Relaxed point defects in MgSc3Cu4 (Im-3m)

Each is one defect in a periodic cell, named by the atoms that it adds and removes. Nearby atoms may have rearranged, and its site needn't be the most stable one. Unless it was free, the lattice is the bulk crystal's, which may come from another functional.

One Sc vacancy (Cu32Mg8Sc23), relaxed in r2SCAN:
63
Lattice="6.426 6.426 -6.426 6.426 6.426 6.426 6.426 -6.426 6.426" pbc="T T T"
Cu 4.908 4.808 -4.758
Cu 7.883 4.928 -4.688
Mg 9.622 3.233 -3.224
Cu 7.813 5.015 -1.782
Cu 11.12 8.1 -1.651
Cu 8.058 7.972 -1.635
Cu 11.392 4.734 -1.451
Sc 3.26 3.214 -0.072
Sc 9.517 3.264 -0.144
Sc 6.425 3.248 0.017
Sc 9.587 6.428 -0.023
Mg 6.431 0.059 0.059
Sc 9.73 0.085 0.085
Mg 6.422 6.4 0.05
Sc 9.68 9.652 0.075
Sc 12.71 3.069 0.365
Cu 11.141 4.97 1.499
Cu 1.77 1.58 1.58
Cu 4.709 1.645 1.645
Cu 11.324 7.961 1.632
Cu 8.073 1.701 1.701
Cu 14.365 7.964 1.681
Cu 8.206 4.659 1.784
Sc 12.71 0.365 3.069
Mg 10.111 3.069 3.069
Mg 9.622 -3.224 3.233
Sc 3.26 -0.072 3.214
Sc 6.425 0.017 3.248
Sc 6.371 3.214 3.214
Mg 15.889 3.237 3.237
Sc 12.852 6.223 3.223
Sc 6.453 6.388 3.204
Sc 9.592 6.514 3.215
Sc 12.836 9.616 3.231
Sc 9.517 -0.144 3.264
Cu 13.065 3.332 3.332
Cu 8.25 4.603 4.603
Cu 11.392 -1.451 4.734
Cu 8.206 1.784 4.659
Cu 4.908 -4.758 4.808
Cu 11.151 4.838 4.838
Cu 17.53 4.768 4.768
Cu 11.34 7.939 4.805
Cu 14.373 7.912 4.803
Cu 7.883 -4.688 4.928
Cu 7.813 -1.782 5.015
Cu 11.141 1.499 4.97
Cu 14.601 4.963 4.963
Sc 12.852 3.223 6.223
Mg 6.486 6.297 6.297
Sc 9.587 -0.023 6.428
Mg 6.422 0.05 6.4
Sc 6.453 3.204 6.388
Sc 9.613 6.401 6.401
Sc 9.592 3.215 6.514
Cu 11.34 4.805 7.939
Cu 14.373 4.803 7.912
Cu 8.058 -1.635 7.972
Cu 11.324 1.632 7.961
Cu 14.365 1.681 7.964
Cu 11.12 -1.651 8.1
Sc 12.836 3.231 9.616
Sc 9.68 0.075 9.652

One Mg vacancy (Cu32Mg7Sc24), relaxed in r2SCAN:
63
Lattice="6.426 6.426 -6.426 6.426 6.426 6.426 6.426 -6.426 6.426" pbc="T T T"
Cu 5.479 5.479 -5.476
Sc 6.265 3.33 -3.327
Mg 3.061 3.061 -3.059
Sc 6.427 6.427 -3.065
Cu 4.844 1.656 -1.653
Cu 7.882 1.722 -1.719
Cu 8.081 4.773 -1.581
Cu 1.513 1.514 -1.511
Cu 4.707 4.707 -1.453
Cu 8.147 8.148 -1.453
Sc 9.755 3.099 -0.161
Sc 3.36 0.001 0.001
Mg 6.427 0.001 0.001
Sc 9.494 0.001 0.001
Sc 6.427 3.214 0.001
Mg 6.427 6.427 0.001
Sc 9.64 6.427 0.001
Sc 3.099 3.099 0.163
Sc 9.755 9.756 0.163
Cu 0.949 0.95 0.95
Cu 1.513 -1.511 1.514
Cu 11.341 1.514 1.514
Cu 8.147 4.707 1.456
Cu 4.773 4.773 1.584
Cu 8.081 8.082 1.584
Cu 4.844 -1.653 1.656
Cu 7.882 -1.719 1.721
Cu 4.972 1.722 1.721
Cu 8.01 1.656 1.656
Cu 11.199 4.845 1.656
Cu 11.133 7.882 1.721
Mg 3.061 -3.059 3.061
Sc 9.755 -0.161 3.099
Sc 3.099 0.163 3.099
Mg 9.793 3.061 3.061
Sc 13.015 3.099 3.099
Sc 6.427 6.427 3.068
Sc 6.427 0.001 3.214
Sc 12.853 6.427 3.214
Sc 6.265 -3.327 3.33
Sc 6.589 3.33 3.33
Sc 9.525 6.265 3.33
Mg 3.367 3.367 3.367
Cu 4.707 -1.453 4.707
Cu 8.147 1.456 4.707
Cu 11.398 4.707 4.707
Cu 8.081 -1.581 4.773
Cu 4.773 1.584 4.773
Cu 11.199 1.656 4.845
Cu 14.436 4.773 4.773
Cu 4.915 4.915 4.915
Cu 5.479 -5.476 5.479
Cu 7.375 5.479 5.479
Sc 9.525 3.33 6.265
Sc 6.427 -3.065 6.427
Mg 6.427 0.001 6.427
Sc 9.64 0.001 6.427
Sc 6.427 3.068 6.427
Sc 12.853 3.214 6.427
Cu 11.133 1.722 7.882
Cu 8.147 -1.453 8.148
Cu 8.081 1.584 8.082
Sc 9.755 0.163 9.756

One Cu vacancy (Cu31Mg8Sc24), relaxed in r2SCAN:
63
Lattice="6.426 6.426 -6.426 6.426 6.426 6.426 6.426 -6.426 6.426" pbc="T T T"
Cu 4.812 4.812 -4.81
Mg 3.217 3.217 -3.215
Sc 6.422 3.212 -3.205
Sc 6.435 6.435 -3.249
Cu 4.789 1.607 -1.576
Cu 4.82 4.82 -1.607
Cu 8.033 4.85 -1.637
Cu 8.003 8.003 -1.537
Mg 0.002 0.002 0.002
Sc 3.177 0.009 0.009
Sc 9.65 0.002 0.002
Sc 3.204 3.204 0.036
Sc 6.427 3.217 -0.008
Sc 9.638 3.221 -0.004
Mg 6.422 6.422 0.002
Sc 9.643 6.418 0.001
Sc 9.637 9.637 -0.011
Cu 4.789 -1.576 1.607
Cu 4.889 1.577 1.577
Cu 8.033 1.607 1.607
Cu 11.176 1.636 1.636
Cu 4.827 4.827 1.597
Cu 8.025 4.82 1.614
Cu 11.276 4.789 1.607
Cu 8.033 8.033 1.607
Cu 11.246 8.04 1.599
Mg 3.217 -3.215 3.217
Sc 6.422 -3.205 3.212
Sc 3.204 0.036 3.204
Sc 6.427 -0.008 3.217
Sc 9.638 -0.004 3.221
Mg 3.211 3.211 3.211
Sc 6.415 3.211 3.211
Mg 9.637 3.217 3.217
Sc 12.888 3.204 3.204
Sc 6.428 6.428 3.224
Sc 9.647 6.422 3.212
Sc 12.844 6.427 3.217
Cu 8.062 8.062 4.75
Cu 4.812 -4.81 4.812
Cu 4.82 -1.607 4.82
Cu 8.033 -1.637 4.85
Cu 4.827 1.597 4.827
Cu 8.025 1.614 4.82
Cu 11.276 1.607 4.789
Cu 4.82 4.82 4.82
Cu 8.042 4.812 4.812
Cu 11.246 4.82 4.82
Cu 14.449 4.827 4.827
Cu 14.466 8.025 4.82
Sc 6.435 -3.249 6.435
Mg 6.422 0.002 6.422
Sc 9.643 0.001 6.418
Sc 6.428 3.224 6.428
Sc 9.647 3.212 6.422
Sc 12.844 3.217 6.427
Mg 12.854 6.422 6.422
Cu 8.003 -1.537 8.003
Cu 8.033 1.607 8.033
Cu 11.246 1.599 8.04
Cu 14.466 4.82 8.025
Cu 8.062 4.75 8.062
Sc 9.637 -0.011 9.637
